Relaxed crystal structures

NaCaAs (F-43m), relaxed in r2SCAN+rVV10:
{"group": "F-43m", "cell": {"a": 6.892}, "sites": [["Na", "4a", 0, 0, 0], ["Ca", "4b", 0.5, 0.5, 0.5], ["As", "4c", 0.25, 0.25, 0.25]]}

NaCaAs (P4/nmm), relaxed in r2SCAN:
{"group": "P4/nmm", "origin": 2, "cell": {"a": 4.337, "c": 7.822}, "sites": [["Ca", "2c", 0.25, 0.25, 0.3573], ["Na", "2a", 0.75, 0.25, 0], ["As", "2c", 0.25, 0.25, 0.7356]]}
